Relaxed surfaces of HfAgPt6 (P4/mmm)

Miller indices refer to the conventional cell with roughly a = 5.6 Å, c = 4.0 Å. A slab's termination, or an adsorbate's site, needn't be the most stable one. Unless it was free, the lattice is the bulk crystal's, which may come from another functional.

A (100) slab (4 Ag, 4 Hf and 24 Pt atoms), relaxed in r2SCAN:
32
Lattice="5.6632 0 0 0 7.9147 0 0 0 26.3263" pbc="T T F"
Ag 2.832 0 7.447
Pt 0 0 7.722
Pt 1.416 1.967 8.955
Pt 4.247 1.967 8.955
Pt 1.416 5.947 8.955
Pt 4.247 5.947 8.955
Pt 2.832 3.957 10.225
Hf 0 3.957 10.269
Hf 0 0 10.36
Pt 2.832 0 10.395
Pt 1.402 1.995 11.75
Pt 4.261 1.995 11.75
Pt 1.402 5.92 11.75
Pt 4.261 5.92 11.75
Pt 0 3.957 13.135
Ag 2.832 3.957 13.131
Pt 0 0 13.191
Ag 2.832 0 13.196
Pt 1.402 1.963 14.577
Pt 4.261 1.963 14.577
Pt 1.402 5.952 14.577
Pt 4.261 5.952 14.577
Pt 2.832 3.957 15.932
Hf 0 3.957 15.966
Hf 0 0 16.058
Pt 2.832 0 16.101
Pt 1.416 1.99 17.372
Pt 4.247 1.99 17.372
Pt 1.416 5.925 17.372
Pt 4.247 5.925 17.372
Pt 0 3.957 18.604
Ag 2.832 3.957 18.879

A (100) slab with H added as an adsorbate (8 Ag, 1 H, 8 Hf and 48 Pt atoms), relaxed in r2SCAN with the first 36 atoms held:
65
Lattice="5.6632 7.9147 0 -5.6632 7.9147 0 0 0 26.3263" pbc="T T F"
Ag -2.832 7.915 6.197
Ag 2.832 7.915 6.197
Pt 0 0 6.472
Pt 0 7.915 6.472
Pt -4.247 5.947 7.705
Pt -1.416 5.947 7.705
Pt 1.416 5.947 7.705
Pt 4.247 5.947 7.705
Pt -4.247 9.882 7.705
Pt -1.416 9.882 7.705
Pt 1.416 9.882 7.705
Pt 4.247 9.882 7.705
Pt -2.832 3.957 8.975
Hf 0 3.957 9.019
Pt 2.832 3.957 8.975
Hf 0 11.872 9.019
Hf 0 0 9.11
Pt -2.832 7.915 9.145
Hf 0 7.915 9.11
Pt 2.832 7.915 9.145
Pt -1.402 1.995 10.5
Pt 1.402 1.995 10.5
Pt -1.402 5.92 10.5
Pt 1.402 5.92 10.5
Pt -1.402 9.909 10.5
Pt 1.402 9.909 10.5
Pt -1.402 13.835 10.5
Pt 1.402 13.835 10.5
Pt 0 0 11.941
Ag -2.832 3.957 11.881
Pt 0 3.957 11.885
Ag 2.832 3.957 11.881
Ag -2.832 7.915 11.946
Pt 0 7.915 11.941
Ag 2.832 7.915 11.946
Pt 0 11.872 11.885
Pt -1.398 1.964 13.321
Pt -1.405 5.952 13.324
Pt 1.401 5.952 13.322
Pt -4.255 9.88 13.326
Pt -1.4 9.882 13.343
Pt 1.403 9.883 13.321
Pt -1.4 13.857 13.325
Pt 1.401 13.865 13.33
Pt -2.831 3.956 14.685
Hf 0 3.96 14.713
Pt -2.825 11.869 14.68
Hf 0 11.859 14.735
Hf -5.657 7.909 14.808
Pt -2.832 7.926 14.837
Hf 0.004 7.915 14.802
Pt 2.836 7.914 14.834
Pt -1.415 1.99 16.115
Pt 1.397 1.988 16.118
Pt -1.419 5.936 16.111
Pt 1.426 5.923 16.107
Pt 1.428 9.891 16.112
Pt -1.399 13.849 16.116
Pt 1.417 13.831 16.131
Pt -1.414 9.854 16.173
Pt -0.012 3.966 17.341
Pt 0.011 11.881 17.362
Ag -2.826 3.96 17.63
Ag 2.795 3.976 17.626
H -0.821 10.36 17.756

A (100) slab with H added as an adsorbate (8 Ag, 1 H, 8 Hf and 48 Pt atoms), relaxed in r2SCAN with the first 36 atoms held:
65
Lattice="5.6632 7.9147 0 -5.6632 7.9147 0 0 0 26.3263" pbc="T T F"
Ag -2.832 7.915 6.197
Ag 2.832 7.915 6.197
Pt 0 0 6.472
Pt 0 7.915 6.472
Pt -4.247 5.947 7.705
Pt -1.416 5.947 7.705
Pt 1.416 5.947 7.705
Pt 4.247 5.947 7.705
Pt -4.247 9.882 7.705
Pt -1.416 9.882 7.705
Pt 1.416 9.882 7.705
Pt 4.247 9.882 7.705
Pt -2.832 3.957 8.975
Hf 0 3.957 9.019
Pt 2.832 3.957 8.975
Hf 0 11.872 9.019
Hf 0 0 9.11
Pt -2.832 7.915 9.145
Hf 0 7.915 9.11
Pt 2.832 7.915 9.145
Pt -1.402 1.995 10.5
Pt 1.402 1.995 10.5
Pt -1.402 5.92 10.5
Pt 1.402 5.92 10.5
Pt -1.402 9.909 10.5
Pt 1.402 9.909 10.5
Pt -1.402 13.835 10.5
Pt 1.402 13.835 10.5
Pt 0 0 11.941
Ag -2.832 3.957 11.881
Pt 0 3.957 11.885
Ag 2.832 3.957 11.881
Ag -2.832 7.915 11.946
Pt 0 7.915 11.941
Ag 2.832 7.915 11.946
Pt 0 11.872 11.885
Pt -1.403 1.964 13.325
Pt 1.403 1.964 13.325
Pt -1.405 5.95 13.323
Pt 1.405 5.95 13.323
Pt -1.403 9.881 13.335
Pt 1.403 9.881 13.335
Pt -1.402 13.861 13.329
Pt 1.402 13.861 13.329
Hf 0 3.959 14.714
Pt -2.821 11.865 14.692
Hf 0 11.863 14.734
Pt 2.821 11.865 14.692
Pt -2.83 7.921 14.838
Hf 0 7.911 14.8
Pt 2.83 7.921 14.838
Hf 0 15.827 14.814
Pt -1.411 1.992 16.118
Pt 1.411 1.992 16.118
Pt -1.421 5.925 16.112
Pt 1.421 5.925 16.112
Pt -1.412 13.849 16.127
Pt 1.412 13.849 16.127
Pt -1.42 9.866 16.171
Pt 1.42 9.866 16.171
Pt 0 3.964 17.344
H 0 10.028 17.416
Pt 0 11.899 17.353
Ag -2.82 3.971 17.639
Ag 2.82 3.971 17.639

A (100) slab with OH added as an adsorbate (8 Ag, 1 H, 8 Hf, 1 O and 48 Pt atoms), relaxed in r2SCAN with the first 36 atoms held:
66
Lattice="5.6632 7.9147 0 -5.6632 7.9147 0 0 0 26.3263" pbc="T T F"
Ag -2.832 7.915 6.197
Ag 2.832 7.915 6.197
Pt 0 0 6.472
Pt 0 7.915 6.472
Pt -4.247 5.947 7.705
Pt -1.416 5.947 7.705
Pt 1.416 5.947 7.705
Pt 4.247 5.947 7.705
Pt -4.247 9.882 7.705
Pt -1.416 9.882 7.705
Pt 1.416 9.882 7.705
Pt 4.247 9.882 7.705
Pt -2.832 3.957 8.975
Hf 0 3.957 9.019
Pt 2.832 3.957 8.975
Hf 0 11.872 9.019
Hf 0 0 9.11
Pt -2.832 7.915 9.145
Hf 0 7.915 9.11
Pt 2.832 7.915 9.145
Pt -1.402 1.995 10.5
Pt 1.402 1.995 10.5
Pt -1.402 5.92 10.5
Pt 1.402 5.92 10.5
Pt -1.402 9.909 10.5
Pt 1.402 9.909 10.5
Pt -1.402 13.835 10.5
Pt 1.402 13.835 10.5
Pt 0 0 11.941
Ag -2.832 3.957 11.881
Pt 0 3.957 11.885
Ag 2.832 3.957 11.881
Ag -2.832 7.915 11.946
Pt 0 7.915 11.941
Ag 2.832 7.915 11.946
Pt 0 11.872 11.885
Pt -1.385 1.948 13.327
Pt 1.407 1.975 13.335
Pt 1.391 5.945 13.316
Pt -1.409 5.95 13.319
Pt -1.409 9.879 13.319
Pt 1.391 9.884 13.316
Pt -1.385 13.881 13.327
Pt 1.407 13.854 13.335
Pt -2.793 3.923 14.7
Hf -0.004 3.961 14.711
Pt -2.793 11.907 14.701
Hf -0.004 11.869 14.711
Hf -0.026 7.915 14.806
Pt 2.773 7.915 14.78
Hf -5.657 7.914 14.911
Pt -2.854 7.914 14.854
Pt 1.479 2.072 16.111
Pt -1.416 5.931 16.126
Pt 1.364 5.932 16.108
Pt 4.148 5.904 16.113
Pt -1.416 9.897 16.126
Pt 1.365 9.897 16.107
Pt 4.149 9.925 16.112
Pt 1.481 13.755 16.111
O 5.042 7.9 16.953
Pt -0.002 3.955 17.351
Pt -0.002 11.873 17.351
Ag 2.829 3.969 17.682
H 5.656 7.909 17.7
Ag 2.83 11.858 17.682

A (201) slab (4 Ag, 4 Hf and 24 Pt atoms), relaxed in r2SCAN:
32
Lattice="5.6632 0 0 0 9.7321 0 0 0 21.932" pbc="T T F"
Ag 2.832 8.116 7.28
Pt 1.396 5.654 7.525
Pt 4.268 5.654 7.525
Pt 0 8.105 7.549
Pt 1.411 0.851 7.558
Pt 4.252 0.851 7.558
Hf 0 3.237 7.612
Pt 2.832 3.215 7.566
Pt 0 1.572 9.839
Ag 2.832 1.563 9.832
Pt 1.397 4.039 9.819
Pt 4.266 4.039 9.819
Hf 0 6.471 9.76
Pt 2.832 6.474 9.804
Pt 1.419 8.855 9.826
Pt 4.244 8.855 9.826
Pt 1.397 2.321 12.113
Pt 4.266 2.321 12.113
Pt 0 4.787 12.093
Ag 2.832 4.796 12.1
Pt 1.419 7.236 12.106
Pt 4.244 7.236 12.106
Pt 2.832 9.617 12.128
Hf 0 9.62 12.172
Hf 0 3.122 14.32
Pt 1.396 0.706 14.407
Pt 4.268 0.706 14.407
Pt 2.832 3.145 14.366
Pt 1.411 5.509 14.374
Pt 4.252 5.509 14.374
Pt 0 7.987 14.383
Ag 2.832 7.976 14.652

A (201) slab with H added as an adsorbate (8 Ag, 1 H, 8 Hf and 48 Pt atoms), relaxed in r2SCAN with the first 32 atoms held:
65
Lattice="5.6632 9.7321 0 -5.6632 9.7321 0 0 0 21.932" pbc="T T F"
Ag -2.832 8.116 6.03
Ag 2.832 8.116 6.03
Pt -1.396 5.654 6.275
Pt 1.396 5.654 6.275
Pt 0 8.105 6.299
Pt -4.252 10.583 6.308
Pt -1.411 10.583 6.308
Pt 1.411 10.583 6.308
Pt 4.252 10.583 6.308
Pt -2.832 12.947 6.316
Pt 2.832 12.947 6.316
Pt -1.396 15.386 6.275
Pt 1.396 15.386 6.275
Pt 0 17.837 6.299
Hf 0 3.237 6.362
Hf 0 12.969 6.362
Hf 0 6.471 8.51
Hf 0 16.203 8.51
Pt 0 1.572 8.589
Pt -1.397 4.039 8.569
Pt 1.397 4.039 8.569
Pt -2.832 6.474 8.554
Pt 2.832 6.474 8.554
Pt -4.244 8.855 8.576
Pt -1.419 8.855 8.576
Pt 1.419 8.855 8.576
Pt 4.244 8.855 8.576
Ag -2.832 11.295 8.582
Pt 0 11.304 8.589
Ag 2.832 11.295 8.582
Pt -1.397 13.771 8.569
Pt 1.397 13.771 8.569
Pt 0 4.779 10.841
Ag -2.835 14.519 10.848
Pt 0 14.511 10.842
Ag 2.835 14.519 10.848
Pt -1.42 7.234 10.855
Pt 1.42 7.234 10.855
Pt -2.845 9.608 10.893
Hf 0 9.612 10.915
Pt 2.845 9.608 10.893
Pt -4.267 12.04 10.864
Pt -1.398 12.046 10.86
Pt 1.398 12.046 10.86
Pt 4.267 12.04 10.864
Pt -1.423 16.955 10.855
Pt 1.423 16.955 10.855
Hf 0 19.337 10.938
Hf 0 3.139 13.055
Pt -1.411 5.5 13.124
Pt 1.411 5.5 13.124
Pt 0 7.969 13.127
Pt -1.393 10.42 13.15
Pt 1.393 10.42 13.15
Hf 0 12.84 13.07
Pt -2.825 12.87 13.106
Pt 2.825 12.87 13.106
Pt -1.412 15.219 13.126
Pt 1.412 15.219 13.126
Pt 0 17.658 13.122
Pt -4.243 10.416 13.191
Pt 4.243 10.416 13.191
Ag -2.83 7.954 13.41
Ag 2.83 7.954 13.41
H 0 0.945 14.23

A (201) slab with H added as an adsorbate (8 Ag, 1 H, 8 Hf and 48 Pt atoms), relaxed in r2SCAN with the first 32 atoms held:
65
Lattice="5.6632 9.7321 0 -5.6632 9.7321 0 0 0 21.932" pbc="T T F"
Ag -2.832 8.116 6.03
Ag 2.832 8.116 6.03
Pt -1.396 5.654 6.275
Pt 1.396 5.654 6.275
Pt 0 8.105 6.299
Pt -4.252 10.583 6.308
Pt -1.411 10.583 6.308
Pt 1.411 10.583 6.308
Pt 4.252 10.583 6.308
Pt -2.832 12.947 6.316
Pt 2.832 12.947 6.316
Pt -1.396 15.386 6.275
Pt 1.396 15.386 6.275
Pt 0 17.837 6.299
Hf 0 3.237 6.362
Hf 0 12.969 6.362
Hf 0 6.471 8.51
Hf 0 16.203 8.51
Pt 0 1.572 8.589
Pt -1.397 4.039 8.569
Pt 1.397 4.039 8.569
Pt -2.832 6.474 8.554
Pt 2.832 6.474 8.554
Pt -4.244 8.855 8.576
Pt -1.419 8.855 8.576
Pt 1.419 8.855 8.576
Pt 4.244 8.855 8.576
Ag -2.832 11.295 8.582
Pt 0 11.304 8.589
Ag 2.832 11.295 8.582
Pt -1.397 13.771 8.569
Pt 1.397 13.771 8.569
Pt 0.001 4.793 10.846
Ag -2.832 14.523 10.845
Pt -0.001 14.525 10.846
Pt -1.42 7.23 10.859
Pt 1.423 7.234 10.855
Pt -2.832 9.611 10.875
Hf -0.001 9.616 10.914
Pt 2.832 9.613 10.872
Pt -4.268 12.053 10.857
Pt -1.395 12.053 10.857
Pt 1.399 12.054 10.865
Pt 4.264 12.054 10.865
Ag 2.832 14.525 10.886
Pt -1.423 16.966 10.855
Pt 1.42 16.962 10.859
Hf 0.001 19.348 10.914
Hf 0.008 3.117 13.062
Pt 1.415 5.507 13.114
Pt 0.007 7.987 13.123
Pt 1.397 10.431 13.146
Pt 4.266 10.431 13.146
Hf -0.008 12.849 13.062
Pt -2.832 12.874 13.112
Pt -1.415 15.24 13.114
Pt -0.007 17.72 13.123
Pt -1.38 5.528 13.185
Pt -4.265 10.437 13.15
Pt -1.398 10.437 13.15
Pt 2.832 12.846 13.165
Pt 1.38 15.26 13.185
Ag -2.832 7.988 13.403
Ag 2.832 7.974 13.403
H 2.832 14.521 14.054

A (201) slab with H added as an adsorbate (8 Ag, 1 H, 8 Hf and 48 Pt atoms), relaxed in r2SCAN with the first 32 atoms held:
65
Lattice="5.6632 9.7321 0 -5.6632 9.7321 0 0 0 21.932" pbc="T T F"
Ag -2.832 8.116 6.03
Ag 2.832 8.116 6.03
Pt -1.396 5.654 6.275
Pt 1.396 5.654 6.275
Pt 0 8.105 6.299
Pt -4.252 10.583 6.308
Pt -1.411 10.583 6.308
Pt 1.411 10.583 6.308
Pt 4.252 10.583 6.308
Pt -2.832 12.947 6.316
Pt 2.832 12.947 6.316
Pt -1.396 15.386 6.275
Pt 1.396 15.386 6.275
Pt 0 17.837 6.299
Hf 0 3.237 6.362
Hf 0 12.969 6.362
Hf 0 6.471 8.51
Hf 0 16.203 8.51
Pt 0 1.572 8.589
Pt -1.397 4.039 8.569
Pt 1.397 4.039 8.569
Pt -2.832 6.474 8.554
Pt 2.832 6.474 8.554
Pt -4.244 8.855 8.576
Pt -1.419 8.855 8.576
Pt 1.419 8.855 8.576
Pt 4.244 8.855 8.576
Ag -2.832 11.295 8.582
Pt 0 11.304 8.589
Ag 2.832 11.295 8.582
Pt -1.397 13.771 8.569
Pt 1.397 13.771 8.569
Pt 0.002 4.786 10.839
Ag -2.832 14.524 10.844
Pt 0 14.519 10.842
Ag 2.832 14.528 10.845
Pt -1.428 7.237 10.857
Pt 1.423 7.232 10.854
Pt -2.84 9.619 10.877
Hf -0.002 9.613 10.917
Pt 2.829 9.616 10.875
Pt -4.27 12.038 10.878
Pt -1.4 12.047 10.858
Pt 1.391 12.052 10.857
Pt 4.266 12.053 10.859
Pt -1.415 16.973 10.875
Pt 1.409 16.965 10.86
Hf -0.001 19.345 10.946
Hf -0.01 3.134 13.073
Pt -1.412 5.506 13.12
Pt 1.41 5.508 13.118
Pt 0.004 7.981 13.129
Pt -2.831 12.871 13.103
Hf -0.009 12.851 13.069
Pt 2.821 12.878 13.106
Pt -1.411 15.241 13.115
Pt 1.409 15.221 13.12
Pt -1.381 10.43 13.154
Pt 1.394 10.433 13.152
Pt -4.278 10.456 13.222
Pt 4.232 10.459 13.156
Pt -0.018 17.714 13.194
Ag -2.807 7.96 13.403
Ag 2.821 7.973 13.416
H -4.891 9.159 14.24

A (201) slab with H added as an adsorbate (8 Ag, 1 H, 8 Hf and 48 Pt atoms), relaxed in r2SCAN with the first 32 atoms held:
65
Lattice="5.6632 9.7321 0 -5.6632 9.7321 0 0 0 21.932" pbc="T T F"
Ag -2.832 8.116 6.03
Ag 2.832 8.116 6.03
Pt -1.396 5.654 6.275
Pt 1.396 5.654 6.275
Pt 0 8.105 6.299
Pt -4.252 10.583 6.308
Pt -1.411 10.583 6.308
Pt 1.411 10.583 6.308
Pt 4.252 10.583 6.308
Pt -2.832 12.947 6.316
Pt 2.832 12.947 6.316
Pt -1.396 15.386 6.275
Pt 1.396 15.386 6.275
Pt 0 17.837 6.299
Hf 0 3.237 6.362
Hf 0 12.969 6.362
Hf 0 6.471 8.51
Hf 0 16.203 8.51
Pt 0 1.572 8.589
Pt -1.397 4.039 8.569
Pt 1.397 4.039 8.569
Pt -2.832 6.474 8.554
Pt 2.832 6.474 8.554
Pt -4.244 8.855 8.576
Pt -1.419 8.855 8.576
Pt 1.419 8.855 8.576
Pt 4.244 8.855 8.576
Ag -2.832 11.295 8.582
Pt 0 11.304 8.589
Ag 2.832 11.295 8.582
Pt -1.397 13.771 8.569
Pt 1.397 13.771 8.569
Pt 0.001 4.801 10.846
Pt -0.001 14.533 10.846
Ag 2.832 14.53 10.846
Pt -1.422 7.241 10.855
Pt 1.42 7.246 10.857
Pt -2.832 9.632 10.877
Hf -0.004 9.628 10.917
Pt 2.832 9.627 10.875
Pt -4.25 12.086 10.872
Pt -1.413 12.086 10.872
Pt 1.385 12.063 10.858
Pt 4.278 12.063 10.858
Ag -2.832 14.53 10.858
Pt -1.42 16.978 10.857
Pt 1.422 16.973 10.855
Hf 0.004 19.36 10.917
Hf 0.009 3.136 13.067
Pt -1.415 5.512 13.122
Pt 1.413 5.555 13.117
Pt 0 7.998 13.127
Pt -4.272 10.434 13.143
Pt -1.391 10.434 13.143
Hf -0.009 12.868 13.067
Pt 2.832 12.884 13.109
Pt 1.415 15.244 13.122
Pt -1.413 15.287 13.117
Pt 0 17.73 13.127
Pt 1.4 10.455 13.151
Pt 4.263 10.455 13.151
Pt -2.832 12.88 13.215
Ag -2.832 7.979 13.403
Ag 2.832 8.005 13.418
H -2.832 13.093 14.767

A (201) slab with OH added as an adsorbate (8 Ag, 1 H, 8 Hf, 1 O and 48 Pt atoms), relaxed in r2SCAN with the first 32 atoms held:
66
Lattice="5.6632 9.7321 0 -5.6632 9.7321 0 0 0 21.932" pbc="T T F"
Ag -2.832 8.116 6.03
Ag 2.832 8.116 6.03
Pt -1.396 5.654 6.275
Pt 1.396 5.654 6.275
Pt 0 8.105 6.299
Pt -4.252 10.583 6.308
Pt -1.411 10.583 6.308
Pt 1.411 10.583 6.308
Pt 4.252 10.583 6.308
Pt -2.832 12.947 6.316
Pt 2.832 12.947 6.316
Pt -1.396 15.386 6.275
Pt 1.396 15.386 6.275
Pt 0 17.837 6.299
Hf 0 3.237 6.362
Hf 0 12.969 6.362
Hf 0 6.471 8.51
Hf 0 16.203 8.51
Pt 0 1.572 8.589
Pt -1.397 4.039 8.569
Pt 1.397 4.039 8.569
Pt -2.832 6.474 8.554
Pt 2.832 6.474 8.554
Pt -4.244 8.855 8.576
Pt -1.419 8.855 8.576
Pt 1.419 8.855 8.576
Pt 4.244 8.855 8.576
Ag -2.832 11.295 8.582
Pt 0 11.304 8.589
Ag 2.832 11.295 8.582
Pt -1.397 13.771 8.569
Pt 1.397 13.771 8.569
Pt 0 4.771 10.844
Ag -2.831 14.526 10.835
Pt 0 14.523 10.84
Ag 2.831 14.526 10.834
Pt -1.419 7.235 10.854
Pt 1.419 7.235 10.854
Pt -2.829 9.618 10.872
Hf 0 9.618 10.922
Pt 2.829 9.618 10.872
Pt -4.285 12.06 10.872
Pt -1.4 12.052 10.854
Pt 1.4 12.051 10.854
Pt 4.285 12.06 10.872
Pt -1.421 16.97 10.852
Pt 1.421 16.97 10.852
Hf 0 19.356 10.901
Pt -1.419 5.524 13.087
Pt 1.419 5.524 13.087
Pt 0 7.988 13.13
Pt -4.255 10.409 13.116
Pt 4.256 10.409 13.116
Hf 0 12.848 13.063
Pt -2.822 12.878 13.078
Pt 2.823 12.878 13.078
Pt -1.408 15.242 13.114
Pt 1.408 15.242 13.114
Pt 0 17.707 13.119
Pt -1.397 10.435 13.154
Pt 1.398 10.436 13.154
Hf 0 3.128 13.45
Ag -2.829 7.972 13.412
Ag 2.83 7.972 13.412
O 0.004 3.076 15.337
H 0.032 3.14 16.288

A (201) slab (8 Ag, 8 Hf and 48 Pt atoms), relaxed in r2SCAN with the first 32 atoms held:
64
Lattice="5.6632 9.7321 0 -5.6632 9.7321 0 0 0 21.932" pbc="T T F"
Ag -2.832 8.116 6.03
Ag 2.832 8.116 6.03
Pt -1.396 5.654 6.275
Pt 1.396 5.654 6.275
Pt 0 8.105 6.299
Pt -4.252 10.583 6.308
Pt -1.411 10.583 6.308
Pt 1.411 10.583 6.308
Pt 4.252 10.583 6.308
Pt -2.832 12.947 6.316
Pt 2.832 12.947 6.316
Pt -1.396 15.386 6.275
Pt 1.396 15.386 6.275
Pt 0 17.837 6.299
Hf 0 3.237 6.362
Hf 0 12.969 6.362
Hf 0 6.471 8.51
Hf 0 16.203 8.51
Pt 0 1.572 8.589
Pt -1.397 4.039 8.569
Pt 1.397 4.039 8.569
Pt -2.832 6.474 8.554
Pt 2.832 6.474 8.554
Pt -4.244 8.855 8.576
Pt -1.419 8.855 8.576
Pt 1.419 8.855 8.576
Pt 4.244 8.855 8.576
Ag -2.832 11.295 8.582
Pt 0 11.304 8.589
Ag 2.832 11.295 8.582
Pt -1.397 13.771 8.569
Pt 1.397 13.771 8.569
Pt 0 4.785 10.845
Ag -2.831 14.524 10.849
Pt 0 14.519 10.844
Ag 2.831 14.524 10.849
Pt -1.421 7.231 10.859
Pt 1.421 7.231 10.859
Pt -2.831 9.611 10.877
Hf 0 9.613 10.92
Pt 2.832 9.611 10.877
Pt -4.267 12.05 10.862
Pt -1.396 12.05 10.862
Pt 1.396 12.049 10.862
Pt 4.267 12.05 10.861
Pt -1.421 16.964 10.859
Pt 1.421 16.965 10.859
Hf 0 19.346 10.92
Hf 0 3.115 13.072
Pt -1.411 5.499 13.124
Pt 1.412 5.499 13.124
Pt 0 7.979 13.13
Hf 0 12.848 13.071
Pt -2.831 12.87 13.112
Pt 2.832 12.869 13.111
Pt -1.411 15.234 13.125
Pt 1.411 15.234 13.125
Pt 0 17.711 13.13
Pt -4.266 10.429 13.151
Pt -1.398 10.428 13.154
Pt 1.398 10.429 13.153
Pt 4.266 10.429 13.152
Ag -2.831 7.969 13.412
Ag 2.832 7.969 13.412
